Relaxed structures: SrCaGe2N2

In SrCaGe2N2, a fraction x of the Ge atoms was replaced by Si. Every composition used one cell of 12 atoms with 4 of these sites, and the atoms and the lattice relaxed.

SrCaGe2N2 (P21/m), relaxed in PBEsol (our DFT code):
{"group": "P2_1/m", "cell": {"a": 7.285, "b": 3.706, "c": 7.462, "beta": 90.17}, "sites": [["Ca", "2e", 0.1546, 0.25, 0.8786], ["Ge", "2e", 0.4286, 0.75, 0.6335], ["Ge", "2e", 0.4295, 0.75, 0.1187], ["N", "2e", 0.1764, 0.75, 0.113], ["N", "2e", 0.1781, 0.75, 0.6393], ["Sr", "2e", 0.1633, 0.25, 0.3733]]}

SrCaGe2N2 (P21/m), relaxed in N12 (VASP):
{"group": "P2_1/m", "cell": {"a": 7.273, "b": 3.695, "c": 7.446, "beta": 90.18}, "sites": [["Ca", "2e", 0.1566, 0.25, 0.879], ["Ge", "2e", 0.4276, 0.75, 0.6338], ["Ge", "2e", 0.4285, 0.75, 0.1183], ["N", "2e", 0.1774, 0.75, 0.1121], ["N", "2e", 0.1794, 0.75, 0.6399], ["Sr", "2e", 0.165, 0.25, 0.373]]}

SrCaGe2N2 (P21/m), relaxed in r2SCAN (VASP):
{"group": "P2_1/m", "cell": {"a": 7.328, "b": 3.745, "c": 7.546, "beta": 90.24}, "sites": [["Ca", "2e", 0.1555, 0.25, 0.8789], ["Ge", "2e", 0.4279, 0.75, 0.635], ["Ge", "2e", 0.43, 0.75, 0.1179], ["N", "2e", 0.1786, 0.75, 0.1131], ["N", "2e", 0.1795, 0.75, 0.6396], ["Sr", "2e", 0.1641, 0.25, 0.3733]]}

Sr2Ca2SiGe3N4 (Pm), relaxed in N12 (VASP):
{"group": "Pm", "cell": {"a": 7.221, "b": 3.672, "c": 7.375, "beta": 90.09}, "sites": [["Ca", "1a", 0.8383, 0, 0.7531], ["Ca", "1b", 0.1589, 0.5, 0.9954], ["Ge", "1a", 0.4233, 0, 0.7583], ["Ge", "1b", 0.5694, 0.5, 0.4912], ["Ge", "1b", 0.5702, 0.5, 0.0091], ["N", "1a", 0.1711, 0, 0.7639], ["N", "1a", 0.1962, 0, 0.2366], ["N", "1b", 0.8195, 0.5, 0.5098], ["N", "1b", 0.8234, 0.5, 0.9892], ["Si", "1a", 0.4283, 0, 0.2427], ["Sr", "1a", 0.8373, 0, 0.2472], ["Sr", "1b", 0.164, 0.5, 0.5034]]}

Sr2Ca2SiGe3N4 (Pm), relaxed in r2SCAN (VASP):
{"group": "Pm", "cell": {"a": 7.289, "b": 3.729, "c": 7.5, "beta": 90.14}, "sites": [["Ca", "1a", 0.8391, 0, 0.2463], ["Ca", "1b", 0.1555, 0.5, 0.0061], ["Ge", "1a", 0.4284, 0, 0.2421], ["Ge", "1b", 0.5682, 0.5, 0.9953], ["Ge", "1b", 0.5699, 0.5, 0.5018], ["N", "1a", 0.1756, 0, 0.2376], ["N", "1a", 0.1941, 0, 0.764], ["N", "1b", 0.82, 0.5, 0.4889], ["N", "1b", 0.8217, 0.5, 0.0096], ["Si", "1a", 0.4263, 0, 0.7603], ["Sr", "1a", 0.8381, 0, 0.752], ["Sr", "1b", 0.1631, 0.5, 0.4961]]}

SrCaSiGeN2 (Pm), relaxed in N12 (VASP):
{"group": "Pm", "cell": {"a": 7.186, "b": 3.634, "c": 7.324, "beta": 90.25}, "sites": [["Ca", "1a", 0.8365, 0, 0.2464], ["Ca", "1b", 0.1595, 0.5, 0.004], ["Ge", "1b", 0.5674, 0.5, 0.4896], ["Ge", "1b", 0.5676, 0.5, 0.0071], ["N", "1a", 0.1905, 0, 0.2372], ["N", "1a", 0.1909, 0, 0.7651], ["N", "1b", 0.8201, 0.5, 0.485], ["N", "1b", 0.8236, 0.5, 0.0128], ["Si", "1a", 0.4237, 0, 0.7601], ["Si", "1a", 0.4253, 0, 0.243], ["Sr", "1a", 0.8302, 0, 0.7515], ["Sr", "1b", 0.1645, 0.5, 0.4983]]}

Sr2Ca2Si3GeN4 (Pm), relaxed in N12 (VASP):
{"group": "Pm", "cell": {"a": 7.143, "b": 3.614, "c": 7.251, "beta": 90.09}, "sites": [["Ca", "1a", 0.8363, 0, 0.7535], ["Ca", "1b", 0.1651, 0.5, 0.9953], ["Ge", "1a", 0.4299, 0, 0.7587], ["N", "1a", 0.1727, 0, 0.7633], ["N", "1a", 0.1956, 0, 0.236], ["N", "1b", 0.8078, 0.5, 0.5107], ["N", "1b", 0.8092, 0.5, 0.9899], ["Si", "1a", 0.4315, 0, 0.2415], ["Si", "1b", 0.5729, 0.5, 0.0087], ["Si", "1b", 0.5736, 0.5, 0.4921], ["Sr", "1a", 0.8366, 0, 0.2478], ["Sr", "1b", 0.1686, 0.5, 0.5027]]}

SrCaSi2N2 (P21/m), relaxed in N12 (VASP):
{"group": "P2_1/m", "cell": {"a": 7.067, "b": 3.754, "c": 7.279, "beta": 97.64}, "sites": [["Ca", "2e", 0.1416, 0.25, 0.8928], ["N", "2e", 0.1629, 0.75, 0.6684], ["N", "2e", 0.1964, 0.75, 0.1298], ["Si", "2e", 0.4011, 0.75, 0.733], ["Si", "2e", 0.4335, 0.75, 0.1221], ["Sr", "2e", 0.1996, 0.25, 0.4039]]}

SrCaSi2N2 (P21/m), relaxed in r2SCAN (VASP):
{"group": "P2_1/m", "cell": {"a": 7.175, "b": 3.804, "c": 7.445, "beta": 98.27}, "sites": [["Ca", "2e", 0.1419, 0.25, 0.894], ["N", "2e", 0.1652, 0.75, 0.6696], ["N", "2e", 0.1943, 0.75, 0.1314], ["Si", "2e", 0.4044, 0.75, 0.7277], ["Si", "2e", 0.4325, 0.75, 0.1395], ["Sr", "2e", 0.1935, 0.25, 0.4059]]}
